Relaxed structures: amorphous Zr77Al23 oxynitride with 23% N

A learned potential made each cell by melting and quenching, and DFT then relaxed it at 0 K.

A cell of the glass, with its volume free (Al8N14O47Zr28), relaxed in r2SCAN+rVV10:
97
Lattice="10.7468 0 0 0 10.7468 0 0 0 10.7468" pbc="T T T"
Al 1.991 9.027 0.054
Al 7.109 5.51 0.222
Zr 9.674 3.296 0.499
O 3.01 7.574 0.477
O 6.157 6.928 0.639
O 8.782 8.051 0.58
O 5.614 9.406 0.685
O 0.704 2.328 0.76
N 3.14 4.338 0.9
Al 4.513 0.044 1.097
N 8.765 5.181 1.086
N 5.925 1.361 1.161
N 1.057 10.085 1.202
Zr 1.924 5.946 1.334
N 3.161 1.473 1.518
Zr 4.723 3.125 1.737
O 0.166 7.202 1.692
Zr 7.037 8.42 1.705
Zr 10.109 9.191 1.809
O 8.274 10.204 1.832
Al 7.449 0.964 2.119
O 8.6 2.38 2.156
Al 2.158 0.092 2.451
Zr 1.73 2.823 2.506
O 3.652 9.851 2.545
N 0.755 4.685 2.833
Zr 9.712 5.901 2.823
O 2.636 6.763 3.228
O 6.01 3.703 3.25
N 5.829 7.911 3.325
O 8.677 7.746 3.419
O 3.389 3.512 3.527
O 10.616 9.781 3.723
N 1.41 1.172 3.808
Zr 3.93 8.262 3.837
O 7.043 0.902 3.86
Zr 7.919 3.065 4.018
O 8.636 4.927 4.38
Al 10.503 0.635 4.723
Zr 1.91 5.409 4.684
O 0.087 6.5 4.735
O 9.268 1.886 4.875
Zr 4.883 3.646 5.021
Zr 6.819 7.484 5.081
O 3.979 5.382 5.193
Zr 10.054 8.374 5.156
O 3.442 9.806 5.237
Zr 2.47 0.711 5.721
O 6.673 2.764 5.663
O 9.254 10.205 5.728
Zr 7.519 0.57 5.827
O 3.772 2.201 5.809
O 4.758 7.789 5.758
O 6.818 9.239 6.023
O 2.221 6.724 6.223
N 8.671 7.275 6.206
O 0.599 0.799 6.343
O 0.762 4.335 6.288
Zr 9.636 5.406 6.326
O 6.363 6.181 6.74
O 0.535 8.878 6.768
O 5.876 0.493 7.051
Zr 4.104 6.251 7.125
Zr 4.682 9.475 7.064
O 8.48 4.045 7.361
N 4.708 4.105 7.499
O 3.367 0.365 7.601
O 8.724 1.054 7.616
Zr 4.732 1.99 7.739
Zr 10.272 10.483 7.834
Zr 1.463 7.538 7.986
N 10.528 6.141 8.128
Zr 7.742 7.842 8.055
Zr 6.655 4.725 8.165
N 3.496 8.172 8.248
Zr 0.874 4.34 8.415
Al 8.564 2.543 8.494
O 6.684 2.59 8.519
O 2.521 5.612 8.621
O 6.026 8.793 8.614
O 9.179 8.971 8.674
O 2.316 2.964 9.011
O 5.017 6.101 9.119
O 0.819 0.265 9.215
O 10.137 3.153 9.162
N 7.872 6.146 9.305
Zr 3.909 4.343 9.703
O 4.47 2.118 9.786
O 0.79 8.077 9.871
Zr 4.752 7.982 10.067
Zr 9.87 6.662 10.208
Zr 2.18 1.313 10.255
O 8.207 2.242 10.306
Al 6.379 2.308 10.336
O 3.363 10.185 10.45
O 0.51 5.133 10.598
N 5.919 4.09 10.728

A cell of the glass, with its volume free (Al9N15O49Zr29), relaxed in r2SCAN+rVV10:
102
Lattice="10.8392 0 0 0 10.8392 0 0 0 10.8392" pbc="T T T"
Zr 1.294 3.556 0.191
N 6.041 4.477 0.451
N 4.122 6.631 0.459
N 4.901 2.065 0.681
Zr 3.765 8.775 0.738
Zr 6.836 9.927 0.685
O 2.79 10.728 0.802
Al 1.062 0.12 0.944
Zr 7.028 2.324 0.866
O 0.497 1.775 1.118
Zr 6.085 6.404 1.205
N 3.012 4.187 1.435
O 8 0.556 1.607
N 1.746 7.762 1.618
Al 3.963 0.919 1.747
Al 4.817 3.696 1.769
O 0.42 4.44 1.827
O 7.034 8.264 1.854
O 8.845 3.098 2.058
O 5.053 10.331 2.076
O 0.461 10.375 2.523
Zr 3.164 6.306 2.63
Zr 9.64 1.334 2.655
O 4.283 8.039 2.67
O 6.164 3.007 2.785
O 5.05 5.319 2.781
O 7.614 5.792 2.807
O 9.912 6.92 2.843
Zr 9.581 4.885 2.954
N 2.959 1.591 3.137
Zr 1.824 3.42 3.162
Zr 0.466 8.321 3.212
Zr 8.018 7.789 3.593
Al 4.932 9.506 3.719
N 0.32 1.988 4.007
O 9.403 9.132 4.075
Zr 1.676 0.462 4.236
Zr 6.531 4.463 4.171
O 2.792 4.847 4.186
O 1.925 7.262 4.251
O 8.62 1.459 4.399
O 0.303 4.55 4.358
O 6.126 8.423 4.446
O 3.364 9.735 4.612
O 5.544 0.187 4.843
N 8.632 4.391 4.857
O 0.822 9.374 5.158
Zr 9.998 2.963 5.472
O 5.506 5.818 5.483
O 6.166 3.086 5.632
N 8.083 7.272 5.637
Al 2.371 8.541 5.591
Zr 7.129 1.114 5.787
Zr 1.529 5.55 5.812
Al 6.26 7.409 5.902
O 2.16 1.122 6.084
O 10.654 6.84 6.25
Zr 9.673 8.771 6.219
Zr 4.147 0.323 6.414
O 8.096 10.222 6.458
Zr 8.866 5.663 6.645
O 2.726 7.127 6.648
O 2.861 4.431 6.885
O 4.109 2.339 7.041
O 8.676 2.252 6.959
N 0.231 4.037 7.027
Zr 5.016 4.276 6.979
O 3 9.491 7.091
O 5.746 8.358 7.343
O 6.994 5.138 7.436
N 5.912 0.554 7.561
Zr 2.129 2.606 7.624
O 0.041 9.379 7.855
O 8.631 8.288 8.088
Zr 3.92 7.829 8.22
O 0.608 1.284 8.272
Zr 7.11 9.891 8.331
O 4.418 5.936 8.453
O 3.246 0.656 8.583
Zr 1.662 10.266 8.645
Zr 9.527 1.941 8.716
Al 0.026 4.812 8.757
N 9.218 5.564 8.759
O 8.926 0.1 8.896
N 5.425 3.607 8.918
Zr 4.898 1.675 9.282
Zr 7.237 4.66 9.434
Al 9.813 9.465 9.431
Al 8.695 7.196 9.515
O 2.828 2.991 9.598
O 10.639 3.336 9.718
N 2.576 8.551 9.657
N 1.497 5.361 9.808
O 8.087 2.883 10.003
Zr 3.978 4.81 10.119
O 6.558 0.641 10.169
O 10.218 7.81 10.177
O 7.281 6.564 10.33
O 5.318 9.103 10.27
O 8.133 9.112 10.27
O 0.342 10.254 10.361
Zr 1.248 7.243 10.545

A cell of the glass, with its volume free (Al8N14O47Zr28), relaxed in r2SCAN+rVV10:
97
Lattice="10.709 0 0 0 10.709 0 0 0 10.709" pbc="T T T"
Zr 0.791 4.259 0.019
O 2.329 5.59 0.023
O 8.625 7.487 0.08
O 4.805 6.147 0.273
O 6.125 9.032 0.284
O 0.491 2.157 0.773
Zr 3.845 4.281 0.804
O 8.715 3.138 0.9
O 9.289 10.659 1.012
Zr 6.633 2.775 1.144
N 3.225 8.393 1.058
N 2.732 0.588 1.342
O 7.273 5.967 1.514
Zr 1.42 9.491 1.539
Zr 7.299 10.359 1.583
O 0.132 5.143 1.713
Al 8.715 7.147 1.873
O 2.387 3.594 1.958
O 5.342 4.172 2.076
N 10.593 8.072 2.169
N 6.016 1.239 2.372
Zr 9.364 4.061 2.683
N 7.875 8.604 2.652
Zr 1.332 2.02 2.774
Al 3.84 8.09 2.817
Zr 4.105 0.438 3.016
O 5.237 9.405 3.024
O 0.474 0.009 3.173
Zr 0.585 6.541 3.231
O 7.472 3.432 3.293
Zr 6.512 5.35 3.426
O 2.637 6.637 3.359
N 9.059 6.006 3.463
O 5.053 6.919 3.479
O 2.78 9.411 3.476
O 8.284 0.373 3.564
Zr 9.556 9.427 3.607
N 10.67 3.134 3.845
N 2.631 1.394 4.269
Zr 7.029 1.685 4.424
Zr 6.576 8.348 4.394
O 4.954 4.513 4.551
Al 3.689 5.792 4.565
O 0.583 8.299 4.881
O 5.101 1.191 4.952
O 2.485 4.346 4.986
Zr 1.679 10.333 5.07
Al 0.77 3.976 5.247
O 0.305 5.731 5.281
N 6.878 6.435 5.278
N 8.535 8.763 5.366
Zr 3.915 3.001 5.543
Zr 8.942 6.64 5.583
O 6.967 2.993 6.007
O 5.517 9.035 5.956
O 3.531 6.815 6.053
O 7.343 0.553 6.317
Zr 1.498 7.112 6.525
N 2.913 9.732 6.611
N 0.239 0.179 6.701
O 0.274 3.193 6.723
O 8.667 4.935 6.683
Zr 4.827 0.084 6.835
Zr 8.946 10.128 6.931
O 3.361 1.696 7.05
Zr 6.588 4.833 7.192
N 4.571 4.098 7.263
O 9.921 6.999 7.451
Zr 4.883 7.734 7.468
Al 7.299 2.048 7.565
O 1.482 5.472 7.601
Al 10.628 1.852 7.795
Zr 10.298 4.914 7.909
O 5.721 1.407 8.142
O 1.155 8.209 8.147
O 8.902 1.395 8.194
Zr 1.638 10.119 8.219
N 6.309 6.638 8.44
O 5.263 9.544 8.43
Zr 4.231 2.719 8.624
O 7.209 3.578 8.557
O 8.985 9.293 8.682
O 0.674 1.016 9.234
O 10.376 3.28 9.213
O 3.619 7.949 9.182
O 3.163 0.409 9.413
Zr 10.173 7.885 9.447
O 10.489 5.812 9.772
O 2.546 3.07 9.994
O 0.845 9.266 10.326
Zr 4.3 9.638 10.29
Zr 9.33 1.49 10.449
Al 1.978 1.424 10.502
O 5.112 3.037 10.511
Zr 6.614 7.039 10.459
Al 3.29 6.996 10.613
O 7.3 1.154 10.702

A cell of the glass, with its volume free (Al9N15O49Zr29), relaxed in r2SCAN+rVV10:
102
Lattice="10.7746 0 0 0 10.7746 0 0 0 10.7746" pbc="T T T"
O 4.639 7.41 0.079
Al 1.069 7.885 0.168
Zr 8.93 8.968 0.396
Zr 9.264 4.418 0.486
O 7.252 7.751 0.72
N 2.378 9.094 0.803
Zr 9.791 1.36 0.947
O 3.356 1.934 1.239
Al 6.169 0.44 1.27
Zr 1.959 3.566 1.317
O 10.476 7.65 1.327
O 4.906 10.002 1.326
O 3.427 4.958 1.442
O 7.675 5.204 1.538
O 10.334 10.219 1.638
O 7.824 10.694 1.638
O 0.238 4.713 1.731
Zr 1.798 0.16 1.804
N 8.775 2.819 1.764
O 0.731 1.886 1.949
Zr 3.946 8.356 2.081
O 5.888 1.93 2.193
Zr 7.231 6.888 2.594
Zr 7.157 3.517 2.742
O 2.371 6.927 2.833
Al 10.464 8.7 2.751
O 5.27 6.93 2.933
N 8.581 8.479 3.101
O 5.258 4.19 3.315
O 3.007 0.718 3.403
O 1.153 9.59 3.354
Al 7.976 10.166 3.366
Zr 4.245 2.342 3.536
Zr 0.775 5.486 3.573
N 2.381 3.913 3.724
Zr 3.81 5.535 3.82
O 0.019 7.455 4.088
N 3.592 8.96 4.066
O 6.441 10.508 4.137
O 8.107 5.789 4.154
Al 1.869 8.059 4.294
O 7.783 2.929 4.539
Al 2.389 10.437 4.729
O 8.913 0.035 4.757
O 1.15 0.996 5.126
N 10.663 4.635 5.115
N 5.267 2.004 5.243
O 2.24 6.538 5.218
Zr 8.906 7.665 5.16
O 6.828 8.001 5.309
Zr 5.143 9.369 5.419
Zr 7.177 1.181 5.606
Zr 0.952 2.979 5.721
Zr 8.713 4.329 5.749
O 4.477 5.286 5.792
O 1.401 9.169 5.773
O 3.501 10.638 6.087
Zr 10.566 10.644 6.117
O 9.79 2.32 6.167
O 6.712 4.539 6.606
Zr 6.147 6.478 6.622
O 8.48 6.459 6.705
O 4.56 7.853 6.685
O 9.604 8.836 6.681
O 2.827 2.853 6.754
Zr 4.418 1.302 7.023
N 6.03 10.693 6.955
Al 3.871 4.282 7.148
Zr 2.554 7.361 7.139
O 7.859 1.419 7.676
O 0.61 6.712 7.687
O 8.828 4.185 7.76
N 0.193 0.693 7.948
O 0.644 3.443 7.854
O 5.008 3.194 8.126
N 3.065 5.6 8.195
Zr 9.479 2.424 8.386
Zr 9.488 7.448 8.39
O 2.569 8.747 8.618
Zr 6.785 4.271 8.661
N 6.253 6.27 8.711
Zr 7.051 10.552 8.807
Zr 1.718 1.944 9.006
Zr 1.049 5.191 8.95
N 3.562 0.954 9.073
N 7.956 8.671 9.234
O 5.485 9.278 9.345
Al 0.006 10.387 9.389
O 9.869 5.795 9.715
N 10.608 8.645 9.759
O 8.11 3.333 9.916
Al 6.298 7.748 9.901
Zr 3.61 9.724 9.901
O 9.133 0.256 9.987
N 2.56 3.576 10.025
O 6.153 0.998 10.338
Zr 4.498 2.403 10.347
O 10.589 2.836 10.283
Zr 3.885 5.618 10.311
O 5.425 4.196 10.433
O 1.155 0.499 10.452
O 1.813 6.349 10.482

A cell of the glass, with its volume free (Al8N14O49Zr29), relaxed in r2SCAN+rVV10:
100
Lattice="10.8214 0 0 0 10.8214 0 0 0 10.8214" pbc="T T T"
N 5.578 1.558 0.189
N 8.382 6.527 0.156
O 6.976 10.101 0.192
Zr 6.72 5.144 0.346
O 5.148 6.599 0.393
O 1.171 9.914 0.513
O 9.527 8.965 0.765
Zr 9.336 3.277 0.862
Zr 5.088 10.369 1.085
Zr 10.299 0.07 1.236
Zr 2.485 2.428 1.329
O 3.425 8.389 1.421
O 0.388 2.116 1.532
N 7.238 3.597 1.635
Al 5.854 2.42 1.776
Al 2.093 6.055 1.753
O 3.49 0.595 1.937
Zr 9.654 7.106 1.926
Al 1.815 8.951 1.874
O 0.921 7.391 2.095
O 4.338 3.191 2.323
O 1.703 4.409 2.258
N 9.814 4.992 2.345
O 6.727 5.983 2.423
Zr 5.071 7.269 2.413
O 5.774 9.159 2.591
O 6.35 1.003 2.696
O 3.479 6.019 2.881
O 9.182 2.584 2.976
O 9.449 10.658 3.025
O 1.272 10.097 3.093
O 1.988 2.337 3.433
Zr 0.207 3.465 3.42
Zr 7.989 4.577 3.384
O 8.999 7.714 3.631
Zr 8.02 1.097 3.833
Zr 3.008 0.558 3.937
Zr 3.416 4.062 3.924
O 5.37 7.414 4.402
O 7.164 2.936 4.699
N 3.767 9.711 4.706
Zr 0.03 10.189 4.829
O 9.752 3.947 5.083
Zr 5.658 9.327 5.1
N 4 2.099 5.192
O 1.653 4.124 5.159
O 4.71 4.779 5.214
N 7.625 5.683 5.252
O 9.478 0.884 5.415
Al 5.829 6.092 5.352
Al 8.757 7.46 5.365
N 6.745 0.361 5.474
N 1.618 0.496 5.642
Al 5.791 2.043 5.649
O 1.283 8.606 5.733
O 10.215 6.537 5.979
O 7.31 8.276 6.218
N 9.649 9.165 6.179
Zr 7.933 4.032 6.441
Zr 0.235 4.776 6.448
Zr 2.463 2.105 6.635
Zr 2.81 9.661 6.567
Zr 8.304 10.62 6.784
O 6.146 3.189 7.013
O 5.508 6.551 7
O 4.877 9.352 7.05
Zr 0.143 7.979 7.407
O 9.533 4.043 7.681
Al 7.035 7.249 7.709
O 1.051 3.242 7.765
O 3.089 0.658 7.913
O 8.504 1.561 8.045
O 3.533 3.464 8.018
Zr 5.12 4.802 7.96
O 7.417 5.471 8.089
O 0.529 5.95 8.243
N 1.919 8.706 8.386
O 5.667 0.826 8.511
N 9.026 7.583 8.508
Al 5.556 9.751 8.646
O 7.515 10.019 8.617
O 3.547 6.005 8.691
O 0.379 0.576 8.779
Zr 10.215 2.254 8.855
O 6.171 7.984 9.12
Zr 9.296 5.579 9.208
Zr 2.04 4.761 9.349
Zr 4.32 2.052 9.443
Zr 2.026 10.409 9.522
O 5.524 4.083 9.761
Zr 7.299 0.955 9.874
N 4.216 9.659 10.016
O 8.228 3.975 10.101
O 10.777 4.014 10.146
Zr 3.782 7.575 10.066
Zr 8.111 8.459 10.158
O 2.678 1.35 10.408
O 3.003 3.721 10.688
N 9.224 1.356 10.768
O 2.182 6.305 10.819

A cell of the glass, with its volume free (Al9N15O49Zr29), relaxed in r2SCAN+rVV10:
102
Lattice="10.7832 0 0 0 10.7832 0 0 0 10.7832" pbc="T T T"
Zr 1.719 3.162 0.111
Zr 6.484 1.282 0.154
Al 9.661 6.231 0.165
O 10.258 9.681 0.229
N 2.668 1.367 0.359
N 2.762 9.059 0.417
O 7.571 9.931 0.357
Zr 9.28 3.068 0.556
O 0.394 7.329 0.673
O 5.348 2.799 0.975
Zr 1.167 0.069 1.069
N 5.035 0.052 1.067
Zr 4.75 4.802 1.098
Al 1.401 5.951 1.101
O 8.55 7.37 1.058
N 10.573 4.869 1.19
O 5.334 6.847 1.238
Al 8.902 9.141 1.238
N 0.149 1.967 1.421
Zr 4.569 8.737 1.411
O 6.815 4.89 1.601
N 7.804 2.113 1.691
N 2.992 3.671 1.684
Zr 3.889 1.629 2.024
Zr 7.124 6.79 2.495
O 2.43 0.168 2.651
O 6.385 8.715 2.744
O 9.321 9.961 2.743
N 1.8 6.078 2.816
Al 0.022 2.352 3.237
Zr 7.027 3.618 3.213
Zr 10.403 5.787 3.186
O 3.862 8.226 3.257
Zr 7.974 0.703 3.352
O 4.928 4.755 3.456
O 5.997 1.823 3.623
Zr 2.884 4.249 3.61
N 8.446 5.113 3.558
O 9.031 7.497 3.563
O 1.259 8.739 3.71
Al 2.453 7.352 3.933
N 9.04 2.302 4.017
O 0.678 3.893 4.046
O 3.507 2.323 4.073
Al 2.014 10.513 4.334
O 0.727 1.17 4.388
Zr 5.354 8.926 4.605
Zr 10.167 8.887 4.575
O 6.434 6.939 4.696
O 6.651 10.542 4.704
Al 4.791 1.303 4.83
O 3.872 10.55 4.806
N 2.797 5.772 5.171
O 9.236 10.619 5.214
N 10.53 6.463 5.313
Zr 8.273 6.139 5.372
O 6.764 4.31 5.504
Zr 4.85 5.72 5.725
Zr 10.011 1.8 5.825
O 4.049 7.805 5.779
O 1.098 9.823 5.788
Zr 1.009 5.059 5.928
O 8.64 8.3 6.11
O 5.37 1.892 6.374
Zr 7.663 10.354 6.536
O 8.008 1.638 6.581
Al 6.816 2.929 6.639
O 10.206 3.697 6.631
O 5.99 9.224 6.708
O 2.259 1.674 6.997
O 3.984 4.182 7.012
O 8.494 5.825 7.44
Zr 1.505 10.66 7.539
O 10.4 0.843 7.61
N 5.236 6.362 7.695
Zr 4.454 8.332 7.73
Zr 3.914 2.313 7.828
O 1.254 5.144 7.936
Zr 9.148 7.842 8.04
O 3.481 10.199 7.958
O 6.835 3.641 8.205
O 0.059 8.943 8.207
Zr 10.105 4.599 8.478
N 8.208 9.768 8.489
O 2.742 7.45 8.65
Zr 3.332 5.4 8.694
Zr 6.754 5.46 8.918
O 5.102 1.307 9.302
O 2.942 3.376 9.255
O 10.308 6.588 9.28
Zr 9.719 0.141 9.36
O 7.563 7.393 9.363
N 1.324 10.605 9.639
O 10.727 3.133 9.664
O 5.254 9 9.678
Al 7.007 9.03 9.718
O 5.052 5.01 9.914
Zr 1.255 8.332 9.878
O 8.487 1.611 9.991
Zr 3.641 10.654 10.015
O 8.625 4.854 10.107
O 2.51 5.502 10.645
